Relaxed structures from a DFT study of the reaction Al(CH3)3(g) → Al(CH3)2* + CH3* (dissociative adsorption; Al(CH3)2 goes to the N atom and CH3 to the Al atom) at two bonded surface atoms (bare Al and bare N) on clean AlN(10-10)

They can include metastable forms and reference structures, such as a clean host or a free molecule. Learned potentials proposed many of the starting structures, and made any amorphous part.

A slab (Al49C3H25N48), relaxed in r2SCAN+rVV10 with the first 48 atoms held:
125
Lattice="12.4152 0 0 0 9.9456 0 0 0 25" pbc="T T F"
H 0 4.48 6
H 3.104 4.48 6
H 6.208 4.48 6
H 9.311 4.48 6
H 0 9.453 6
H 3.104 9.453 6
H 6.208 9.453 6
H 9.311 9.453 6
H 0 2.213 6.542
H 3.104 2.213 6.542
H 6.208 2.213 6.542
H 9.311 2.213 6.542
H 0 7.186 6.542
H 3.104 7.186 6.542
H 6.208 7.186 6.542
H 9.311 7.186 6.542
Al 0 0 7.501
Al 3.104 0 7.501
Al 6.208 0 7.501
Al 9.311 0 7.501
N 0 1.898 7.501
N 3.104 1.898 7.501
N 6.208 1.898 7.501
N 9.311 1.898 7.501
Al 0 4.973 7.501
Al 3.104 4.973 7.501
Al 6.208 4.973 7.501
Al 9.311 4.973 7.501
N 0 6.871 7.501
N 3.104 6.871 7.501
N 6.208 6.871 7.501
N 9.311 6.871 7.501
Al 1.552 2.486 8.397
Al 4.656 2.486 8.397
Al 7.76 2.486 8.397
Al 10.863 2.486 8.397
N 1.552 4.385 8.397
N 4.656 4.385 8.397
N 7.76 4.385 8.397
N 10.863 4.385 8.397
Al 1.552 7.459 8.397
Al 4.656 7.459 8.397
Al 7.76 7.459 8.397
Al 10.863 7.459 8.397
N 1.552 9.357 8.397
N 4.656 9.357 8.397
N 7.76 9.357 8.397
N 10.863 9.357 8.397
N 1.561 1.881 10.185
N 4.656 1.873 10.172
N 7.752 1.881 10.182
N 10.864 1.875 10.177
Al 1.554 4.933 10.196
Al 4.655 4.942 10.187
Al 7.756 4.933 10.196
Al 10.863 4.938 10.195
N 1.554 6.845 10.179
N 7.758 6.844 10.178
N 10.862 6.848 10.18
N 4.655 6.851 10.178
Al 1.553 9.916 10.196
Al 4.656 9.914 10.194
Al 7.76 9.916 10.195
Al 10.863 9.909 10.197
Al 0.003 2.48 11.045
Al 9.31 2.48 11.044
Al 0.001 7.454 11.047
Al 3.103 7.462 11.043
Al 6.21 7.46 11.042
Al 9.309 7.453 11.049
Al 3.124 2.472 11.074
Al 6.189 2.474 11.069
N -0.001 4.365 11.083
N 3.117 4.364 11.088
N 6.193 4.365 11.09
N 9.31 4.366 11.085
N 0.001 9.338 11.086
N 3.104 9.343 11.087
N 6.208 9.341 11.083
N 9.31 9.337 11.086
N 0 1.848 12.879
N 9.315 1.846 12.876
N 3.127 1.869 12.898
N 6.188 1.868 12.884
Al 3.088 4.923 12.918
Al 6.219 4.923 12.923
N 0.002 6.823 12.883
N 3.108 6.821 12.88
N 6.206 6.821 12.876
N 9.305 6.822 12.887
Al 6.21 9.913 12.947
Al 9.31 4.919 12.956
Al 12.413 4.921 12.953
Al 0 9.893 12.958
Al 3.104 9.914 12.957
Al 9.312 9.893 12.957
Al 1.559 2.581 13.514
Al 7.754 2.574 13.507
Al 10.864 2.588 13.523
Al 1.554 7.564 13.529
Al 4.659 7.583 13.507
Al 7.753 7.564 13.538
Al 10.862 7.559 13.529
N 1.555 4.333 13.7
N 7.752 4.324 13.703
N 10.862 4.338 13.724
N 1.555 9.314 13.724
N 4.659 9.324 13.715
N 7.755 9.316 13.723
N 10.863 9.309 13.726
Al 4.663 2.482 13.792
N 4.65 4.37 13.774
H 5.244 1.171 15.683
Al 4.649 4.427 15.659
C 4.72 2.128 15.817
H 6.208 6.396 16.123
H 3.744 1.865 16.233
H 7.175 4.933 16.17
H 2.118 4.25 16.341
C 6.204 5.342 16.451
H 5.292 2.579 16.645
H 2.739 5.869 16.558
C 3.002 4.805 16.651
H 6.138 5.387 17.543
H 3.167 4.637 17.721
